Relaxed point defects in Ca3Si2O7 (Ima2)

Each is one defect in a periodic cell, named by the atoms that it adds and removes. Nearby atoms may have rearranged, and its site needn't be the most stable one. Unless it was free, the lattice is the bulk crystal's, which may come from another functional.

Si in place of one O atom (Ca24O55Si17, charge +5, atomic moments summing to 0.5 μB), loosely relaxed in r2SCAN:
96
Lattice="0 -10.1686 0 0 0 -11.4356 10.985 -2.5421 -5.7178" pbc="T T T"
O 10.203 -11.911 -15.398
O 10.1 -6.635 -15.254
Ca 8.79 -10.166 -14.64
Ca 8.647 -5.132 -14.527
Ca 5.501 -7.652 -13.761
Ca 5.527 -2.599 -13.715
O 10.076 -3.45 -13.389
O 10.068 -8.516 -13.328
O 7.492 -8.66 -13.142
O 3.478 -3.552 -13.135
O 3.553 -8.65 -12.938
O 7.583 -3.523 -12.723
O 2.068 -6.349 -12.451
O 8.971 -11.313 -12.435
Si 8.742 -7.941 -12.42
O 8.837 -6.323 -12.415
Si 2.208 -2.847 -12.418
Si 8.925 -2.732 -12.41
O 2.078 -1.235 -12.368
Si 2.24 -7.94 -12.277
O 5.505 -6.611 -11.691
O 5.392 -1.49 -11.719
Ca 10.976 -9.864 -11.639
Ca 10.834 -5.527 -11.571
Ca 7.163 -10.148 -11.317
Ca 3.708 -5.139 -11.256
Ca 7.204 -5.183 -11.162
Ca 3.683 -10.176 -11.034
O 9.003 -8.625 -10.964
O 1.954 -3.565 -10.998
O 9.673 -3.265 -10.949
O 1.971 -8.629 -10.843
Si 5.472 -7.281 -10.177
O 5.512 -3.815 -10.201
Si 5.481 -2.187 -10.23
O 5.468 -8.905 -10.142
O 6.805 -11.652 -9.549
O 0.941 -5.961 -9.536
O 9.983 -5.907 -9.541
O 10.376 -11.543 -9.428
O 4.183 -6.582 -9.445
O 6.766 -6.613 -9.415
O 4.225 -1.56 -9.375
Ca 2.403 -2.761 -8.965
Ca 8.633 -7.654 -8.837
Ca 2.293 -7.539 -8.813
Si 0.009 -5.045 -8.64
Ca 8.384 -2.561 -8.581
O 1.484 -0.678 -8.589
Si 0.043 -10.025 -8.524
Si 10.839 -5.06 -8.521
Ca 5.49 -10.166 -8.02
Ca 5.474 -5.138 -8.019
O 10.052 -9.391 -7.757
O 0.933 -4.131 -7.575
O 0.74 -8.922 -7.505
O 9.975 -4.117 -7.511
O 7.503 -9.211 -7.369
O 3.504 -4.059 -7.319
O 3.365 -9.212 -7.211
O 7.428 -4.133 -7.233
Si 2.009 -10.043 -7.003
O 8.89 -11.538 -6.72
Si 8.799 -9.921 -6.706
O 8.905 -6.442 -6.722
O 2.106 -6.37 -6.645
Si 8.733 -4.852 -6.564
Si 2.215 -4.767 -6.634
O 5.572 -11.277 -5.982
O 5.486 -6.197 -5.974
Ca 10.931 -12.689 -5.915
Ca 10.979 -7.644 -5.776
Ca 7.299 -7.67 -5.468
Ca 3.732 -7.624 -5.488
Ca 3.897 -2.648 -5.464
Ca 7.334 -2.571 -5.36
O 1.365 -9.718 -5.31
O 9.1 -9.208 -5.29
O 1.934 -4.018 -5.208
O 9.014 -4.153 -5.139
Si 5.553 -10.582 -4.484
O 5.439 -8.962 -4.478
Si 5.507 -5.513 -4.47
Si 0.043 -0.08 -4.541
O 5.559 -3.882 -4.425
O 1.01 -6.94 -3.887
O 6.849 -11.203 -3.684
O 4.188 -6.153 -3.727
O 6.791 -6.181 -3.705
O 0.664 -1.319 -3.673
O 4.264 -1.138 -3.746
Ca 2.303 -5.155 -3.128
Ca 2.634 -10.251 -2.828
Si 0.15 -7.758 -2.847
O 0.92 -3.417 -1.966
O 1.006 -8.671 -1.798

Si in place of one O atom (Ca24O55Si17, charge -1, atomic moments summing to 0.4 μB), loosely relaxed in r2SCAN:
96
Lattice="0 -10.1686 0 0 0 -11.4356 10.985 -2.5421 -5.7178" pbc="T T T"
O 9.624 -12.152 -15.483
O 10.12 -6.657 -15.243
Ca 8.606 -5.165 -14.57
Ca 8.817 -10.266 -14.459
Si 10.704 -2.625 -14.448
Ca 5.464 -7.644 -13.75
Ca 5.545 -2.535 -13.704
O 9.862 -3.646 -13.357
O 10.015 -8.428 -13.251
O 7.435 -8.659 -13.102
O 3.509 -8.655 -12.973
O 7.32 -3.783 -13.005
O 3.523 -3.539 -13.011
O 8.426 -11.563 -12.541
O 8.74 -6.266 -12.454
Si 8.659 -7.857 -12.414
Si 8.606 -2.972 -12.41
O 2.117 -1.245 -12.35
Si 2.21 -7.938 -12.299
O 2.146 -6.329 -12.346
Si 2.22 -2.849 -12.315
O 5.49 -6.606 -11.655
O 5.421 -1.484 -11.655
Ca 0.044 -5.089 -11.448
Ca 7.252 -10.195 -11.203
Ca 3.673 -10.182 -11.082
Ca 3.715 -5.1 -11.132
Ca 7.271 -5.135 -11.096
O 1.967 -8.619 -10.851
O 8.867 -8.499 -10.934
O 2.013 -3.544 -10.872
O 8.964 -3.547 -10.932
Si 5.482 -7.281 -10.15
O 5.477 -3.807 -10.161
Si 5.481 -2.181 -10.165
O 5.476 -8.905 -10.142
O 0.757 -0.975 -9.579
O 10.061 -10.889 -9.504
O 10.137 -6.051 -9.529
O 6.796 -11.692 -9.437
O 4.199 -6.589 -9.395
O 6.771 -6.631 -9.374
O 0.928 -5.972 -9.44
O 4.206 -1.524 -9.369
Ca 8.758 -2.479 -8.871
Ca 2.305 -7.609 -8.766
Ca 8.686 -7.636 -8.791
Ca 2.247 -2.457 -8.796
Si 0.012 -5.019 -8.555
Ca 5.532 -10.2 -7.997
Ca 5.504 -5.057 -8.027
O 10.08 -4.185 -7.547
O 0.926 -4.091 -7.498
O 7.517 -4.089 -7.493
O 3.533 -9.193 -7.421
O 10.14 -9.196 -7.443
O 3.545 -3.996 -7.354
O 7.537 -9.184 -7.333
Si 0.387 -8.878 -7.128
O 8.936 -11.488 -6.766
O 8.856 -6.461 -6.79
Si 8.73 -4.853 -6.729
O 2.218 -1.384 -6.682
Si 8.822 -9.888 -6.616
O 2.212 -6.291 -6.634
Si 2.277 -4.689 -6.625
Si 2.309 -9.918 -6.544
O 5.559 -6.135 -5.997
O 5.581 -11.22 -5.928
Ca 0.045 -2.358 -5.762
Ca 3.785 -7.637 -5.512
Ca 0.057 -6.747 -5.52
Ca 7.326 -7.655 -5.44
Ca 3.813 -2.503 -5.445
Ca 7.484 -2.477 -5.324
O 8.854 -4.282 -5.242
O 2.059 -4.049 -5.154
O 8.989 -9.251 -5.138
O 2.568 -9.422 -5.014
Si 5.533 -5.474 -4.485
Si 5.556 -10.541 -4.422
O 5.55 -8.913 -4.435
O 5.571 -3.851 -4.445
O 6.85 -11.173 -3.654
O 6.766 -6.218 -3.709
O 4.22 -6.127 -3.745
O 0.913 -1.588 -3.735
O 1.036 -6.641 -3.564
O 4.302 -1.086 -3.632
Ca 2.419 -5.032 -3.051
Ca 2.404 -10.236 -3
Si 0.023 -2.574 -2.856
Si 0.043 -7.603 -2.772
O 0.926 -8.607 -1.786
O 0.94 -3.498 -1.806
Ca 0.001 -0.078 -0.128

Si in place of one Ca atom (Ca23O56Si17, charge +2), loosely relaxed in r2SCAN:
96
Lattice="0 -10.1686 0 0 0 -11.4356 10.985 -2.5421 -5.7178" pbc="T T T"
Ca 10.976 -12.688 -17.074
O 10.072 -6.664 -15.151
O 10.253 -11.687 -15.057
Ca 8.657 -10.232 -14.526
Ca 8.547 -5.16 -14.546
Si 10.96 -7.627 -14.254
Ca 5.466 -7.804 -13.773
Ca 5.491 -2.566 -13.69
O 10.056 -8.583 -13.231
O 10.197 -3.432 -13.151
O 7.468 -8.666 -13.082
O 3.478 -3.594 -13.114
O 7.545 -3.565 -13.097
O 3.5 -8.688 -13.042
O 2.146 -6.331 -12.477
O 8.86 -11.401 -12.368
Si 2.205 -7.939 -12.399
Si 8.728 -7.931 -12.365
O 8.827 -6.324 -12.427
Si 2.206 -2.854 -12.39
O 2.119 -1.245 -12.44
Si 8.806 -2.845 -12.34
O 5.497 -6.613 -11.738
O 5.467 -1.516 -11.664
Ca 10.742 -10.107 -11.411
Ca 10.851 -5.124 -11.397
Ca 3.649 -10.218 -11.159
Ca 7.231 -10.198 -11.158
Ca 3.701 -5.108 -11.236
Ca 7.266 -5.113 -11.165
O 1.963 -8.607 -10.945
O 8.911 -8.607 -10.905
O 8.947 -3.552 -10.889
O 2.022 -3.519 -10.923
O 5.428 -8.907 -10.17
Si 5.463 -7.279 -10.223
O 5.467 -3.815 -10.17
Si 5.481 -2.184 -10.155
O 10.034 -11.113 -9.469
O 4.162 -6.581 -9.492
O 0.907 -5.974 -9.466
O 6.778 -11.7 -9.394
O 6.75 -6.628 -9.434
O 10.022 -5.976 -9.445
O 4.201 -1.503 -9.381
O 1.122 -0.769 -9.329
Ca 2.252 -7.596 -8.956
Ca 8.688 -7.641 -8.792
Ca 2.311 -2.559 -8.849
Ca 8.687 -2.578 -8.786
Si 10.942 -10.168 -8.557
Si 10.958 -5.053 -8.539
Si 0.148 -10.081 -8.406
Ca 5.455 -5.09 -8.121
Ca 5.521 -10.165 -8.009
O 10.077 -9.265 -7.461
O 0.925 -4.214 -7.47
O 10.055 -4.154 -7.462
O 7.507 -9.236 -7.343
O 1.046 -9.067 -7.339
O 7.444 -4.196 -7.292
O 3.506 -4.024 -7.328
O 3.676 -8.59 -7.081
O 8.881 -11.546 -6.628
Si 8.784 -9.936 -6.597
O 8.86 -6.451 -6.622
Si 8.77 -4.841 -6.583
Si 2.254 -4.718 -6.584
Si 2.418 -9.547 -6.495
O 2.391 -6.375 -6.534
O 2.44 -0.951 -6.523
O 5.078 -6.545 -6.147
O 5.5 -11.242 -5.964
Ca 10.939 -7.614 -5.724
Si 3.54 -7.353 -5.748
Ca 7.22 -7.763 -5.512
Ca 7.214 -2.61 -5.52
Ca 3.686 -2.478 -5.419
O 1.99 -4.045 -5.155
O 8.94 -9.225 -5.149
O 2.484 -8.622 -5.1
O 8.931 -4.129 -5.131
Si 5.239 -5.681 -4.666
O 5.224 -4.082 -4.677
Si 5.536 -10.6 -4.442
O 5.604 -8.992 -4.397
O 3.824 -6.508 -4.217
O 0.722 -6.614 -3.801
O 6.513 -6.239 -3.85
O 0.85 -1.56 -3.763
O 6.799 -11.364 -3.71
O 4.232 -1.071 -3.669
Ca 2.343 -10.178 -3.076
Ca 2.196 -5.124 -3.118
O 0.932 -8.578 -1.886
O 0.894 -3.492 -1.832

Si in place of one Ca atom (Ca23O56Si17, charge +1, atomic moments summing to 0.6 μB), loosely relaxed in r2SCAN:
96
Lattice="0 -10.1686 0 0 0 -11.4356 10.985 -2.5421 -5.7178" pbc="T T T"
Ca 10.984 -12.684 -17.112
O 10.132 -11.724 -15.136
O 10.103 -6.678 -15.122
Ca 8.63 -10.186 -14.544
Ca 8.586 -5.149 -14.509
Ca 5.493 -7.764 -13.741
Ca 5.471 -2.601 -13.716
O 10.082 -8.595 -13.211
O 10.078 -3.479 -13.233
O 3.46 -3.593 -13.079
O 3.492 -8.662 -13.044
O 7.493 -8.652 -13.048
O 7.482 -3.587 -13.047
O 2.119 -6.327 -12.455
O 8.837 -11.41 -12.391
Si 2.193 -7.935 -12.388
O 8.863 -6.329 -12.399
Si 2.198 -2.847 -12.351
O 2.123 -1.238 -12.415
Si 8.767 -7.933 -12.335
Si 8.76 -2.854 -12.347
O 5.494 -6.585 -11.727
O 5.463 -1.507 -11.687
Ca 10.775 -10.164 -11.435
Ca 10.967 -5.01 -11.404
Ca 7.234 -10.194 -11.176
Ca 3.685 -5.108 -11.208
Ca 7.289 -5.122 -11.17
Ca 3.649 -10.205 -11.101
O 1.946 -8.615 -10.944
O 8.952 -8.626 -10.882
O 2.01 -3.51 -10.883
O 8.973 -3.534 -10.892
O 5.475 -8.898 -10.216
Si 5.477 -7.272 -10.223
O 5.495 -3.836 -10.211
Si 5.485 -2.208 -10.194
O 10.04 -11.12 -9.475
O 4.177 -6.592 -9.477
O 0.913 -6.011 -9.457
O 10.052 -5.956 -9.456
O 6.781 -11.717 -9.431
O 6.765 -6.619 -9.437
O 4.199 -1.573 -9.41
O 1.013 -0.797 -9.37
Ca 2.282 -7.657 -8.922
Ca 8.694 -7.61 -8.795
Ca 8.683 -2.572 -8.787
Ca 2.276 -2.521 -8.8
Si 10.951 -10.174 -8.569
Si 0.027 -10.1 -8.463
Si 0.012 -5.104 -8.515
Si 10.965 -5.049 -8.514
Ca 5.471 -5.062 -8.118
Ca 5.498 -10.186 -8.042
O 3.437 -9.272 -7.726
O 10.073 -9.244 -7.504
O 0.973 -4.241 -7.458
O 7.493 -9.194 -7.36
O 0.864 -9.13 -7.352
O 10.059 -4.141 -7.45
O 7.463 -4.139 -7.318
O 3.54 -3.975 -7.306
O 8.86 -11.504 -6.651
Si 2.316 -9.716 -6.676
Si 8.77 -9.892 -6.62
O 8.858 -6.428 -6.639
Si 8.758 -4.82 -6.587
Si 2.311 -4.718 -6.566
O 2.47 -6.374 -6.515
O 2.09 -1.118 -6.43
O 5.316 -6.204 -6.1
O 5.492 -11.201 -5.935
Ca 10.929 -7.619 -5.702
Si 3.606 -7.326 -5.625
Ca 7.174 -7.693 -5.529
Ca 7.231 -2.583 -5.498
Ca 3.668 -2.431 -5.397
O 2.512 -8.729 -5.312
O 8.949 -9.176 -5.177
O 2.032 -4.056 -5.132
O 8.906 -4.137 -5.124
Si 5.319 -5.545 -4.586
O 5.249 -3.945 -4.454
Si 5.566 -10.586 -4.402
O 5.743 -8.994 -4.283
O 3.898 -6.427 -4.145
O 0.799 -6.675 -3.812
O 6.813 -11.393 -3.69
O 6.552 -6.166 -3.74
O 0.879 -1.552 -3.706
O 4.239 -1.023 -3.646
Ca 2.35 -10.144 -3.095
Ca 2.199 -5.11 -3.096
O 0.916 -8.582 -1.87
O 0.884 -3.49 -1.795
